Relaxed crystal structures

LiCaF3 (Pm-3m), relaxed in r2SCAN:
{"group": "Pm-3m", "cell": {"a": 3.695}, "sites": [["Ca", "1a", 0, 0, 0], ["Li", "1b", 0.5, 0.5, 0.5], ["F", "3c", 0, 0.5, 0.5]]}

LiCaF3 (Pm-3m), relaxed in PBEsol:
{"group": "Pm-3m", "cell": {"a": 3.695}, "sites": [["Ca", "1a", 0, 0, 0], ["Li", "1b", 0.5, 0.5, 0.5], ["F", "3c", 0, 0.5, 0.5]]}

LiIn4F5 (I4/m), relaxed in r2SCAN:
{"group": "I4/m", "cell": {"a": 9.166, "c": 3.974}, "sites": [["Li", "2a", 0, 0, 0], ["In", "8h", 0.2098, 0.424, 0], ["F", "2b", 0, 0, 0.5], ["F", "8h", 0.1677, 0.1625, 0]]}

Li2BaSrF6 (Fm-3m), relaxed in r2SCAN:
{"group": "Fm-3m", "cell": {"a": 7.812}, "sites": [["Ba", "4a", 0, 0, 0], ["Sr", "4b", 0.5, 0.5, 0.5], ["Li", "8c", 0.25, 0.25, 0.25], ["F", "24d", 0, 0.25, 0.25]]}

Li4Ba3SrF12 (Im-3m), relaxed in r2SCAN:
{"group": "Im-3m", "cell": {"a": 7.884}, "sites": [["Sr", "2a", 0, 0, 0], ["Ba", "6b", 0, 0.5, 0.5], ["Li", "8c", 0.25, 0.25, 0.25], ["F", "24h", 0, 0.2465, 0.2465]]}

Li4Ba3SrF12 (Im-3m), relaxed in PBEsol:
{"group": "Im-3m", "cell": {"a": 7.844}, "sites": [["Sr", "2a", 0, 0, 0], ["Ba", "6b", 0, 0.5, 0.5], ["Li", "8c", 0.25, 0.25, 0.25], ["F", "24h", 0, 0.2466, 0.2466]]}
